Relaxed structures from a DFT study of one N2 molecule in amorphous sp²-bonded BN

They can include metastable forms, forms that only their symmetry keeps from distorting, and reference structures, such as a clean host or a free molecule. Many lattices were held, and may come from another functional. Learned potentials proposed many of the starting structures, and made any amorphous part.

A cell of the film with one added N2 (66 B and 68 N atoms), relaxed in r2SCAN+rVV10:
134
Lattice="10.8452 0.2062 -0.0122 0.2051 10.6247 0.0853 -0.0116 0.0853 10.9186" pbc="T T T"
N 4.726 0.266 0.1
N 6.761 1.636 0.131
B 10.395 2.674 0.253
N 2.484 3.755 0.266
B 3.377 4.91 0.368
N 10.793 1.318 0.626
B 1.027 7.734 0.612
B 1.376 1.162 0.914
N 10.558 7.469 0.892
B 10.128 10.774 0.938
N 8.857 4.992 1.043
B 5.652 5.65 0.99
B 3.194 8.922 1.134
N 0.09 3.509 1.164
N 4.444 4.929 1.331
B 1.481 3.709 1.368
B 6.947 1.25 1.518
N 1.984 8.223 1.61
B 5.001 10.544 1.555
B 10.01 4.59 1.825
B 8.1 6.022 1.788
N 6.663 5.952 1.997
N 4.087 9.554 2.076
N 1.989 1.225 2.223
B 10.027 7.629 2.209
N 5.801 0.654 2.254
N 8.114 1.725 2.296
N 9.734 10.37 2.322
B 2.866 2.407 2.491
B 4.535 4.106 2.531
N 2.13 3.713 2.632
N 4.24 2.628 2.656
N 8.857 6.936 2.671
B 8.904 0.756 3.038
B 5.431 1.845 2.96
B 1.521 7.904 2.993
N 10.24 4.979 3.225
N 10.916 8.317 3.166
B 10.732 9.728 3.178
B 7.763 2.653 3.346
B 1.758 0.411 3.399
B 6.246 5.747 3.4
B 3.933 9.681 3.545
N 5.319 4.66 3.578
B 9.521 6.136 3.716
N 6.401 2.551 3.773
B 1.716 3.951 3.997
N 0.724 10.432 4.028
N 3.013 0.126 4.085
B 10.174 3.739 4.063
N 2.261 7.34 4.063
N 8.823 3.235 4.225
B 3.683 7.454 4.446
N 4.444 8.693 4.434
N 9.109 0.85 4.538
B 5.764 3.635 4.503
N 0.647 3.105 4.614
N 2.454 4.968 4.656
N 6.746 6.38 4.653
B 10.487 0.661 4.921
B 1.696 6.214 4.867
N 9.322 6.329 5.141
B 8.642 2.119 5.215
N 4.315 6.42 5.178
B 3.264 0.545 5.438
B 7.934 5.999 5.408
B 1.167 2.066 5.472
B 5.651 6.906 5.466
B 3.47 5.346 5.608
N 2.6 1.806 5.813
B 4.849 9.075 5.803
N 5.741 3.624 5.943
N 0.185 1.182 6.116
N 0.878 6.113 6.082
B 10.295 6.197 6.216
B 7.191 3.786 6.308
N 7.998 2.517 6.423
N 5.668 8.05 6.442
N 4.383 10.369 6.355
N 7.691 5.098 6.552
B 5.23 2.476 6.71
N 8.742 9.553 6.908
N 5.965 1.258 7.046
N 3.15 5.226 7.031
N 9.713 9.013 6.978
B 1.778 5.696 7.227
B 2.78 2.069 7.266
B 4.978 0.202 7.437
B 7.307 1.681 7.424
B 0.36 1.271 7.538
N 4.052 2.61 7.62
N 9.762 5.936 7.557
B 8.371 5.569 7.728
B 4.273 5.525 7.921
B 5.561 7.743 7.876
N 1.677 1.664 8.112
N 4.535 6.9 8.436
N 5.231 4.586 8.544
N 10.175 1.249 8.579
N 1.236 5.86 8.556
B 10.647 5.953 8.678
N 7.782 1.797 8.771
B 4.609 3.299 8.8
N 6.647 8.204 8.766
N 5.148 10.153 8.809
N 7.545 5.878 8.908
B 9.163 2.216 9.102
B 6.474 9.543 9.176
B 6.235 5.449 9.325
B 7.644 7.337 9.318
B 1.731 0.972 9.401
N 1.322 10.234 9.521
B 10.744 10.804 9.565
B 1.941 6.524 9.657
B 7.317 1.035 9.917
B 4.454 6.569 9.89
B 2.024 9.07 9.949
N 7.522 10.177 9.903
N 10.059 5.817 10.001
N 4.448 2.648 10.104
N 9.509 3.237 10.12
N 1.332 7.783 10.089
N 8.707 7.946 10.108
B 4.378 10.113 10.11
N 3.18 6.082 10.348
B 8.677 9.405 10.252
N 5.702 6.178 10.517
N 2.192 1.497 10.645
B 3.039 2.673 10.616
B 9.354 4.722 10.569
B 9.788 7.12 10.633
N 3.363 9.19 10.576
N 9.841 10.214 10.624
B 5.287 1.629 10.678

A cell of the film with one added N2 (66 B and 68 N atoms), relaxed in r2SCAN+rVV10:
134
Lattice="10.8452 0.2062 -0.0122 0.2051 10.6247 0.0853 -0.0116 0.0853 10.9186" pbc="T T T"
N 4.731 0.262 0.106
N 6.766 1.631 0.139
B 10.398 2.674 0.252
N 2.489 3.765 0.255
B 3.385 4.917 0.358
N 10.791 1.32 0.638
B 1.037 7.723 0.613
B 1.375 1.167 0.925
N 10.566 7.468 0.892
N 8.862 4.995 1.035
B 5.658 5.656 0.984
B 10.124 10.777 0.956
B 3.202 8.913 1.14
N 0.095 3.514 1.155
N 4.45 4.934 1.324
B 1.487 3.714 1.356
B 6.949 1.246 1.526
N 1.997 8.204 1.615
B 5.001 10.544 1.562
B 10.014 4.592 1.818
B 8.106 6.026 1.781
N 6.67 5.959 1.99
N 4.087 9.555 2.083
N 1.99 1.228 2.232
B 10.034 7.632 2.209
N 5.801 0.655 2.261
N 8.114 1.721 2.307
N 9.732 10.37 2.34
B 2.872 2.408 2.487
B 4.541 4.112 2.526
N 2.136 3.714 2.618
N 4.245 2.632 2.655
N 8.864 6.937 2.667
B 5.434 1.848 2.964
B 1.525 7.887 2.998
B 8.896 0.75 3.058
N 10.241 4.976 3.218
N 10.924 8.32 3.166
B 10.735 9.731 3.192
B 1.753 0.419 3.41
B 7.767 2.654 3.353
B 6.253 5.755 3.393
N 5.328 4.667 3.572
B 3.925 9.679 3.551
B 9.524 6.133 3.71
N 6.403 2.555 3.778
B 1.735 3.935 3.988
N 0.718 10.445 4.041
N 3.009 0.128 4.091
B 10.181 3.736 4.056
N 2.257 7.306 4.068
N 8.831 3.233 4.229
N 4.424 8.688 4.44
B 5.765 3.642 4.501
B 3.677 7.441 4.457
N 9.094 0.844 4.562
N 0.657 3.104 4.601
N 2.497 4.933 4.649
N 6.75 6.393 4.643
B 10.475 0.671 4.938
B 1.708 6.16 4.86
N 9.324 6.324 5.134
B 8.641 2.127 5.228
N 4.322 6.415 5.19
B 3.268 0.55 5.441
B 7.934 6.012 5.402
B 1.167 2.076 5.477
B 5.655 6.913 5.461
B 3.494 5.325 5.612
N 2.598 1.805 5.823
B 4.847 9.079 5.802
N 5.732 3.632 5.942
N 0.174 1.214 6.124
N 0.879 6.017 6.061
B 10.296 6.163 6.205
B 7.184 3.802 6.311
N 7.994 2.537 6.431
N 5.676 8.058 6.433
N 4.396 10.377 6.35
N 7.682 5.116 6.549
B 5.229 2.479 6.71
N 0.511 8.895 6.785
N 1.603 8.735 6.918
N 5.97 1.264 7.048
N 3.163 5.204 7.034
B 1.784 5.649 7.22
B 2.782 2.061 7.277
B 4.982 0.206 7.437
B 7.306 1.697 7.43
B 0.358 1.274 7.547
N 4.054 2.604 7.628
N 9.764 5.939 7.551
B 8.37 5.578 7.723
B 4.285 5.515 7.921
B 5.575 7.743 7.863
N 1.68 1.646 8.122
N 4.554 6.893 8.423
N 5.242 4.579 8.549
N 1.243 5.857 8.544
N 10.173 1.238 8.584
B 10.652 5.954 8.671
N 6.662 8.21 8.749
N 7.78 1.803 8.777
B 4.618 3.293 8.807
N 5.152 10.155 8.809
N 7.553 5.882 8.907
B 9.163 2.214 9.104
B 6.482 9.546 9.166
B 6.243 5.452 9.324
B 7.656 7.344 9.309
B 1.733 0.97 9.421
B 1.95 6.523 9.645
N 1.321 10.241 9.565
B 10.743 10.806 9.587
B 7.321 1.035 9.921
B 4.465 6.573 9.879
N 7.526 10.178 9.899
N 10.067 5.82 9.995
B 2.027 9.071 9.968
N 4.455 2.644 10.111
N 9.516 3.237 10.116
N 1.339 7.779 10.087
N 8.714 7.949 10.106
B 4.385 10.109 10.114
N 3.191 6.084 10.333
B 8.68 9.407 10.255
N 5.711 6.187 10.514
B 3.046 2.677 10.62
B 9.361 4.725 10.563
B 9.794 7.122 10.631
N 3.373 9.183 10.582
N 9.835 10.219 10.642
N 2.195 1.505 10.659
B 5.292 1.625 10.684

A cell of the film with one added N2 (66 B and 68 N atoms), relaxed in r2SCAN+rVV10:
134
Lattice="11.0227 0.1181 -0.1076 0.1156 10.664 0.1568 -0.1071 0.159 11.0106" pbc="T T T"
N 5.831 4.482 0.108
B 5.736 10.055 0.144
N 8.458 4.008 0.322
B 9.553 4.972 0.316
B 2.393 0.992 0.446
N 10.787 2.906 0.376
B 9.237 2.783 0.471
N 3.329 4.388 0.549
N 8.201 7.707 0.549
N 8.629 1.46 0.623
B 7.109 4.54 0.815
B 4.639 4.98 0.827
N 2.139 2.303 0.979
B 10.248 9.403 1.044
B 7.778 9.01 1.079
B 3.541 9.577 1.226
N 6.372 9.39 1.253
B 0.729 2.165 1.365
N 8.882 9.796 1.389
B 2.753 3.503 1.531
N 9.696 5.822 1.513
B 8.809 7.032 1.635
N 2.51 10.533 1.58
B 8.849 0.486 1.706
N 4.797 6.061 1.719
N 4.107 8.433 1.94
N 7.154 5.315 2.021
B 5.564 8.517 2.077
N 0.343 9.456 2.054
B 6.107 6.287 2.247
B 1.177 10.617 2.198
B 3.807 7.016 2.253
N 0.467 1.256 2.443
N 5.447 1.937 2.368
B 10.951 5.881 2.384
B 8.472 5.576 2.732
N 0.497 7.032 2.821
B 11.049 8.556 2.904
N 2.691 3.709 3.008
N 8.614 7.082 3.039
N 6.244 7.567 2.974
N 9.29 0.551 3.093
N 5.871 1.187 3.073
N 0.238 4.429 3.057
B 10.36 1.519 3.256
N 2.928 6.557 3.284
B 10.068 3.898 3.53
B 1.454 3.854 3.708
N 8.832 4.571 3.722
B 1.692 7.15 3.657
B 7.504 7.651 3.719
B 3.661 3.732 4.097
N 10.247 2.595 4.212
N 10.45 8.979 4.17
B 9.539 10.104 4.274
B 3.743 6.145 4.432
N 4.453 4.892 4.492
N 1.543 7.857 4.885
N 3.56 2.699 5.143
B 8.689 4.856 5.149
N 7.577 7.993 5.148
N 1.33 3.524 5.171
B 0.179 8.171 5.305
B 0.031 2.994 5.429
N 8.773 10.219 5.513
B 5.317 4.645 5.641
N 3.722 6.997 5.595
N 9.225 6.131 5.674
B 4.779 2.282 5.753
N 5.823 3.268 5.758
B 7.663 9.328 5.761
B 2.575 7.803 5.872
B 7.161 2.855 6.003
B 2.475 3.052 6.015
N 8.161 3.892 6.062
B 8.079 6.998 6.062
N 7.392 1.445 6.244
B 8.646 0.711 6.269
N 4.898 0.954 6.346
B 6.269 0.505 6.362
N 10.946 7.835 6.538
N 10.481 3.18 6.639
N 5.554 5.694 6.604
B 4.754 6.912 6.583
B 10.236 6.534 6.656
N 6.66 9.76 6.697
B 9.199 3.655 7.045
N 2.352 8.414 7.195
N 9.745 0.857 7.265
B 10.66 1.966 7.416
N 7.515 6.796 7.445
N 2.658 3.061 7.483
N 4.837 8.093 7.487
B 6.612 5.655 7.636
B 1.001 8.082 7.636
B 4.337 0.723 7.687
B 6.123 8.795 7.681
B 3.653 8.891 7.753
N 10.493 5.909 7.931
B 3.91 3.082 8.338
N 3.843 10.233 8.435
N 0.67 1.892 8.473
B 1.587 3.031 8.511
N 8.989 3.879 8.462
N 4.705 1.883 8.595
B 7.91 7.616 8.602
B 9.854 10.859 8.729
N 6.58 4.681 8.752
B 9.897 4.94 8.81
B 10.475 7.05 8.844
N 7.027 8.74 8.871
B 7.615 3.685 8.993
N 0.535 7.921 9.02
B 0.999 0.758 9.257
B 5.953 1.653 9.321
N 4.077 4.206 9.254
N 9.124 7.41 9.325
B 7.417 10.05 9.405
N 0.135 10.391 9.45
N 7.168 2.378 9.492
N 8.62 10.751 9.477
N 1.577 3.84 9.715
B 5.445 4.481 9.698
B 0.145 8.993 9.886
B 3.466 10.577 9.862
N 6.341 0.316 10.023
N 2.234 0.719 10.045
B 2.922 4.239 10.165
N 10.4 5.15 10.222
B 7.853 1.223 10.258
B 0.29 3.909 10.533
B 9.173 8.03 10.585
N 10.344 8.756 10.911
N 4.221 10.137 11.024

A cell of the film with one added N2 (66 B and 68 N atoms), relaxed in r2SCAN+rVV10:
134
Lattice="11.0227 0.1181 -0.1076 0.1156 10.664 0.1568 -0.1071 0.159 11.0106" pbc="T T T"
N 5.847 4.471 0.096
B 5.747 10.059 0.14
N 10.8 2.905 0.347
N 8.473 4.007 0.311
B 9.563 4.977 0.302
B 2.408 0.991 0.424
B 9.253 2.781 0.457
N 3.343 4.39 0.529
N 8.196 7.717 0.546
N 8.645 1.458 0.62
B 7.125 4.537 0.805
B 4.654 4.983 0.806
N 2.154 2.304 0.956
B 10.252 9.403 1.046
B 7.781 9.021 1.084
B 3.55 9.576 1.205
B 0.742 2.166 1.334
N 6.377 9.412 1.264
N 8.889 9.798 1.396
B 2.768 3.504 1.511
N 9.705 5.83 1.496
B 8.813 7.038 1.625
N 2.517 10.532 1.555
B 8.862 0.488 1.711
N 4.812 6.068 1.69
N 4.115 8.436 1.927
N 7.167 5.316 2.008
B 5.569 8.527 2.075
N 0.354 9.454 2.05
B 6.12 6.291 2.228
B 3.821 7.018 2.231
B 1.184 10.618 2.169
N 0.472 1.257 2.406
B 10.968 5.883 2.358
B 8.486 5.578 2.719
N 0.519 7.028 2.795
B 11.074 8.548 2.897
N 2.719 3.706 2.99
N 0.263 4.43 3.027
N 8.623 7.084 3.03
N 6.252 7.567 2.961
N 9.316 0.542 3.097
B 10.382 1.518 3.24
N 2.95 6.555 3.27
B 10.095 3.902 3.506
B 1.479 3.859 3.688
N 8.86 4.576 3.706
B 1.703 7.112 3.653
B 7.511 7.649 3.71
B 3.696 3.747 4.074
N 10.279 2.603 4.186
N 10.482 8.963 4.169
B 9.569 10.091 4.273
N 4.506 4.902 4.448
B 3.775 6.143 4.41
N 1.528 7.75 4.91
N 2.62 10.573 4.92
N 3.592 2.74 5.141
B 8.72 4.858 5.133
N 7.583 7.987 5.141
N 1.578 0.339 5.207
N 1.353 3.537 5.154
B 0.179 8.13 5.309
B 0.058 2.991 5.41
N 8.796 10.202 5.511
B 5.362 4.647 5.601
N 3.74 6.974 5.587
B 4.812 2.298 5.732
N 5.868 3.269 5.711
N 9.248 6.136 5.661
B 7.679 9.322 5.753
B 2.571 7.735 5.888
B 7.2 2.851 5.971
B 2.498 3.08 6.004
N 8.199 3.888 6.043
B 8.096 6.994 6.051
N 7.42 1.442 6.222
B 6.291 0.51 6.344
B 8.669 0.698 6.263
N 4.922 0.97 6.329
N 10.51 3.164 6.622
N 5.587 5.685 6.579
B 4.781 6.9 6.566
N 10.936 7.845 6.559
B 10.242 6.535 6.662
N 6.671 9.764 6.683
B 9.229 3.642 7.031
N 2.363 8.367 7.205
N 9.76 0.848 7.264
B 10.681 1.95 7.402
N 7.541 6.785 7.436
N 2.673 3.058 7.471
N 4.857 8.083 7.467
B 6.639 5.645 7.62
B 1.004 8.064 7.65
B 4.355 0.721 7.667
B 6.136 8.798 7.666
B 3.667 8.87 7.738
N 10.501 5.901 7.928
B 3.926 3.076 8.325
N 9.009 3.861 8.449
N 3.856 10.225 8.406
N 0.687 1.881 8.463
B 1.6 3.023 8.497
N 4.721 1.876 8.582
B 7.924 7.608 8.594
N 6.6 4.67 8.737
B 9.87 10.849 8.726
B 9.907 4.928 8.798
B 10.486 7.027 8.864
N 7.041 8.737 8.854
B 7.633 3.672 8.977
N 0.546 7.902 9.037
B 1.016 0.747 9.244
N 4.095 4.202 9.238
B 5.969 1.645 9.309
N 9.13 7.399 9.331
B 7.432 10.043 9.397
N 0.152 10.379 9.443
N 7.185 2.369 9.482
N 8.636 10.741 9.476
N 1.59 3.842 9.695
B 5.464 4.472 9.684
B 3.483 10.569 9.839
B 0.155 8.983 9.89
N 6.357 0.311 10.016
N 2.256 0.716 10.023
B 2.936 4.24 10.145
N 10.412 5.157 10.209
B 7.868 1.214 10.254
B 0.304 3.913 10.513
B 9.171 8.034 10.584
N 10.343 8.758 10.911
N 4.234 10.126 11.003

A cell of the film with one added N2 (66 B and 68 N atoms), relaxed in r2SCAN+rVV10:
134
Lattice="11.0227 0.1181 -0.1076 0.1156 10.664 0.1568 -0.1071 0.159 11.0106" pbc="T T T"
N 5.825 4.495 0.164
B 5.726 10.097 0.215
N 10.775 2.926 0.423
N 8.448 4.033 0.363
B 9.545 4.995 0.355
B 2.38 1.006 0.497
B 9.226 2.807 0.513
N 3.336 4.38 0.613
N 8.175 7.736 0.609
N 8.613 1.487 0.664
B 7.105 4.562 0.863
B 4.637 4.99 0.89
N 2.122 2.317 1.025
B 7.762 9.043 1.14
B 10.228 9.435 1.077
N 6.362 9.438 1.331
B 3.538 9.606 1.291
B 0.714 2.181 1.411
N 8.869 9.829 1.431
B 2.742 3.507 1.587
N 9.686 5.846 1.552
N 2.501 10.554 1.637
B 8.831 0.519 1.749
B 8.795 7.055 1.684
N 4.793 6.084 1.771
N 4.107 8.466 2.017
N 7.149 5.339 2.067
N 0.33 9.481 2.077
B 5.559 8.555 2.15
B 1.163 10.639 2.243
B 6.105 6.313 2.294
B 3.807 7.042 2.31
B 10.942 5.904 2.422
N 0.454 1.276 2.492
B 8.466 5.595 2.776
N 0.488 7.057 2.85
B 11.034 8.58 2.925
N 6.245 7.59 3.025
N 9.27 0.584 3.136
N 2.678 3.717 3.058
N 0.229 4.454 3.102
N 8.613 7.099 3.09
B 10.347 1.544 3.304
N 2.913 6.569 3.322
B 10.061 3.919 3.575
B 1.681 7.179 3.686
B 1.443 3.877 3.756
N 8.822 4.586 3.762
B 7.505 7.671 3.769
B 3.646 3.739 4.146
N 10.431 9.005 4.189
N 10.243 2.619 4.262
B 9.527 10.133 4.309
N 4.433 4.902 4.539
B 3.717 6.152 4.475
N 1.534 7.901 4.904
N 3.543 2.704 5.189
N 1.322 3.557 5.222
B 8.668 4.869 5.188
N 7.575 8.02 5.197
B 0.164 8.197 5.317
B 0.023 3.026 5.478
N 3.692 7.004 5.637
N 8.775 10.245 5.558
B 5.294 4.659 5.69
N 9.195 6.144 5.716
B 4.765 2.29 5.795
N 5.803 3.282 5.806
B 7.668 9.352 5.809
B 2.555 7.828 5.902
B 7.143 2.872 6.046
B 2.465 3.073 6.062
N 8.142 3.908 6.103
B 8.056 7.016 6.111
B 8.638 0.74 6.31
N 7.38 1.465 6.283
B 6.263 0.523 6.406
N 4.887 0.961 6.388
N 10.927 7.848 6.542
N 5.529 5.712 6.65
B 4.732 6.935 6.616
N 10.47 3.217 6.687
B 10.215 6.555 6.681
N 6.665 9.783 6.745
B 9.181 3.683 7.088
N 2.327 8.442 7.226
N 9.732 0.895 7.311
B 10.65 2.002 7.462
N 2.652 3.087 7.529
N 7.486 6.82 7.49
N 4.82 8.133 7.49
B 0.962 8.125 7.646
B 4.328 0.734 7.732
B 6.586 5.677 7.683
B 6.106 8.82 7.714
B 3.634 8.92 7.777
N 10.464 5.948 7.969
B 3.902 3.091 8.384
N 0.664 1.924 8.517
N 8.972 3.911 8.504
N 3.829 10.249 8.483
B 9.713 0.238 8.619
N 4.695 1.893 8.636
B 1.582 3.061 8.558
B 7.866 7.635 8.654
N 6.562 4.705 8.801
B 9.883 4.972 8.854
B 10.417 7.103 8.855
N 6.988 8.762 8.921
B 7.6 3.711 9.037
N 0.446 7.998 9.009
B 0.983 0.794 9.311
N 4.072 4.199 9.316
B 5.94 1.675 9.367
N 9.076 7.417 9.382
N 7.153 2.403 9.534
B 7.391 10.072 9.453
N 0.102 10.449 9.518
N 8.593 10.773 9.513
N 1.574 3.86 9.769
B 5.435 4.49 9.753
B 0.091 9.044 9.916
B 3.456 10.597 9.915
N 3.35 7.131 10.005
N 6.331 0.346 10.084
N 2.22 0.735 10.095
B 2.923 4.23 10.229
B 7.831 1.246 10.304
N 10.393 5.167 10.263
B 0.281 3.928 10.58
B 9.139 8.049 10.636
N 2.565 7.472 10.717
N 10.31 8.782 10.943
N 4.213 10.167 11.084

A cell of the film with one added N2 (66 B and 68 N atoms), relaxed in r2SCAN+rVV10:
134
Lattice="11.0227 0.1181 -0.1076 0.1156 10.664 0.1568 -0.1071 0.159 11.0106" pbc="T T T"
N 5.83 4.444 0.065
B 5.73 10.033 0.109
N 10.784 2.878 0.316
N 8.456 3.98 0.28
B 9.546 4.95 0.27
B 2.392 0.963 0.392
B 9.236 2.754 0.426
N 3.326 4.362 0.498
N 8.178 7.691 0.514
N 8.628 1.432 0.59
B 7.108 4.509 0.774
B 4.637 4.954 0.775
N 2.137 2.276 0.924
B 10.235 9.377 1.015
B 7.764 8.994 1.053
N 6.36 9.385 1.233
B 3.534 9.548 1.173
B 0.725 2.138 1.302
N 8.872 9.771 1.365
B 2.751 3.476 1.479
N 9.688 5.804 1.464
N 2.501 10.505 1.524
B 8.796 7.012 1.593
B 8.845 0.462 1.68
N 4.795 6.04 1.66
N 4.098 8.407 1.894
N 7.15 5.289 1.977
B 5.552 8.499 2.043
N 0.337 9.428 2.018
B 1.167 10.591 2.139
B 6.103 6.263 2.197
B 3.803 6.99 2.2
B 10.951 5.856 2.325
N 0.455 1.23 2.375
B 8.47 5.552 2.687
N 0.502 7.001 2.762
N 6.235 7.54 2.93
B 11.057 8.521 2.864
N 2.702 3.678 2.958
N 0.247 4.404 2.994
N 8.606 7.057 2.999
N 9.3 0.515 3.066
B 10.365 1.492 3.209
N 2.933 6.527 3.238
B 10.079 3.876 3.474
B 1.686 7.084 3.621
B 1.462 3.833 3.656
N 8.843 4.55 3.674
B 7.493 7.622 3.678
B 3.679 3.718 4.043
N 10.464 8.935 4.137
N 10.263 2.577 4.154
B 9.552 10.064 4.242
N 4.489 4.873 4.416
B 3.757 6.113 4.379
N 1.509 7.72 4.879
N 2.553 10.558 4.925
N 3.574 2.711 5.111
N 1.336 3.515 5.123
B 8.704 4.831 5.101
N 7.565 7.96 5.109
N 1.519 0.34 5.214
B 0.161 8.102 5.278
B 0.042 2.966 5.378
N 8.78 10.174 5.48
B 5.346 4.618 5.569
N 9.23 6.11 5.63
N 3.721 6.942 5.557
B 4.795 2.269 5.7
N 5.852 3.24 5.678
B 7.662 9.294 5.722
B 7.184 2.823 5.939
B 2.553 7.705 5.857
B 2.482 3.055 5.973
N 8.183 3.861 6.012
B 8.078 6.968 6.019
B 8.652 0.67 6.232
N 7.404 1.414 6.192
B 6.275 0.483 6.314
N 4.906 0.942 6.297
N 5.571 5.657 6.547
B 4.763 6.871 6.535
N 10.918 7.82 6.528
N 10.494 3.136 6.59
B 10.225 6.509 6.631
N 6.655 9.736 6.652
B 9.213 3.614 6.999
N 9.743 0.82 7.233
N 2.346 8.338 7.173
B 10.664 1.923 7.372
N 2.656 3.031 7.439
N 7.523 6.758 7.405
N 4.84 8.054 7.435
B 4.338 0.692 7.635
B 6.622 5.618 7.588
B 0.986 8.038 7.618
B 6.119 8.77 7.635
B 3.65 8.841 7.707
N 10.484 5.874 7.897
B 3.909 3.048 8.293
N 0.67 1.854 8.433
N 8.993 3.833 8.418
N 3.838 10.197 8.374
B 1.583 2.997 8.466
N 4.703 1.849 8.551
B 7.907 7.581 8.563
N 6.583 4.643 8.706
B 9.852 10.822 8.696
B 9.89 4.901 8.767
B 10.468 7 8.833
N 7.023 8.709 8.823
B 7.616 3.645 8.945
N 0.529 7.876 9.006
B 0.999 0.72 9.213
N 4.078 4.174 9.207
B 5.952 1.618 9.278
N 9.112 7.373 9.3
B 7.415 10.016 9.366
N 0.135 10.352 9.413
N 8.618 10.714 9.445
N 7.168 2.341 9.45
N 1.572 3.816 9.664
B 5.447 4.444 9.653
B 3.466 10.541 9.807
B 0.138 8.956 9.859
N 6.34 0.284 9.985
N 2.239 0.689 9.992
B 2.919 4.213 10.114
B 7.851 1.187 10.223
N 10.395 5.13 10.177
B 0.286 3.885 10.481
B 9.153 8.008 10.553
N 10.325 8.732 10.88
N 4.217 10.099 10.971

A cell of the film with one added N2 (66 B and 68 N atoms), relaxed in r2SCAN+rVV10:
134
Lattice="10.7095 0.0371 0.2202 0.0365 11.1966 -0.1122 0.2202 -0.1127 10.8775" pbc="T T T"
N 2.168 4.277 0.025
N 4.5 5.296 0.056
N 5.899 3.215 0.171
N 3.966 1.596 0.272
N 2.653 7.021 0.328
N 6.739 0.853 0.428
B 6.993 2.308 0.495
B 9.313 7.525 0.469
B 9.754 3.079 0.568
B 5.711 4.602 0.602
B 3.456 8.181 0.565
N 10.3 1.644 0.843
N 8.216 2.96 0.826
B 3.525 5.982 0.913
N 5.872 9.747 0.874
B 9.809 9.852 0.887
N 8.546 6.459 1.19
N 10.115 8.453 1.243
B 2.26 3.55 1.257
B 6.598 10.999 1.287
B 0.685 1.568 1.494
B 3.796 1.926 1.667
N 6.504 5.068 1.744
B 5.6 8.566 1.726
N 9.763 4.206 1.835
B 7.175 6.388 1.751
N 4.205 8.158 1.816
N 3.582 3.376 1.887
B 9.605 5.713 1.868
N 1.167 2.904 1.983
B 8.392 3.559 2.058
N 9.646 10.631 2.111
N 1.184 0.386 2.198
N 3.603 5.78 2.362
N 6.547 7.575 2.396
B 0.129 3.737 2.494
B 10.698 7.942 2.533
N 7.228 11.13 2.615
B 4.082 4.425 2.688
N 10.556 6.475 2.683
N 3.627 1.018 2.767
B 3.706 7.139 2.811
B 8.438 10.383 2.852
B 10.715 11.057 2.905
B 2.404 0.298 3.005
B 6.452 4.181 2.972
N 7.659 3.459 3.319
N 0.894 8.532 3.317
N 5.198 4.048 3.604
B 0.324 5.77 3.671
B 6 7.675 3.767
B 6.768 0.556 3.949
B 1.084 9.889 3.911
B 4.351 1.263 4.035
N 10.782 4.378 3.995
N 8.536 9.562 4.045
N 2.363 10.62 4.039
B 1.705 7.57 4.098
N 3.136 7.594 4.098
N 6.119 9.052 4.24
N 5.39 0.3 4.402
N 10.656 10.816 4.389
B 8.09 2.69 4.527
N 5.301 6.76 4.65
N 1.075 6.428 4.724
B 5.203 10.076 4.654
N 7.752 1.331 4.845
B 7.458 8.981 4.773
B 4.673 3.595 4.894
B 9.418 10.284 4.904
N 3.966 2.346 4.964
B 4.029 7.315 5.135
B 10.273 4.09 5.282
B 3.067 10.778 5.299
B 5.743 5.669 5.45
N 4.109 9.814 5.517
N 8.882 3.487 5.565
N 7.177 5.731 5.78
B 1.402 5.576 5.894
N 4.754 4.596 5.958
N 0.39 4.585 6.087
N 7.75 8.348 6.09
B 8.205 0.776 6.224
B 3.277 1.976 6.188
N 8.793 10.607 6.215
B 7.881 4.559 6.255
N 2.929 0.575 6.462
N 0.839 9.068 6.494
B 7.597 6.982 6.577
N 3.819 7.641 6.556
B 3.876 9.065 6.709
B 3.51 4.444 6.753
N 2.517 5.578 6.906
B 8.352 9.388 6.949
N 3.156 3.029 7.184
B 8.916 2.961 7.187
N 8.248 1.648 7.346
B 2.992 6.892 7.436
N 0.676 9.566 7.476
N 8.058 4.197 7.589
B 10.657 4.357 7.634
B 3.277 0.036 7.792
N 10.283 3.018 7.842
N 8.074 6.726 7.925
N 3.473 9.764 7.911
B 8.644 5.404 8.097
N 8.708 9.073 8.344
N 10.054 5.425 8.408
B 3.475 2.472 8.483
B 8.53 1.048 8.62
N 3.457 1.031 8.811
N 2.735 7.494 8.763
B 8.746 7.71 8.75
N 7.753 11.116 8.93
B 3.381 8.822 9.047
B 10.266 2.691 9.216
B 8.794 10.133 9.331
N 4.212 3.308 9.403
B 10.492 6.269 9.427
N 9.557 1.454 9.524
N 5.359 10.864 9.674
N 1.053 5.861 9.824
B 2.208 6.761 9.924
N 9.589 7.323 9.889
B 6.67 0.16 9.989
B 4.225 0.621 9.972
B 1.1 4.481 10.232
N 10.723 3.542 10.284
B 3.756 4.345 10.263
N 3.929 9.036 10.403
B 4.877 2.619 10.51
N 9.661 10.408 10.516
B 5.133 9.826 10.629
B 9.889 0.689 10.712
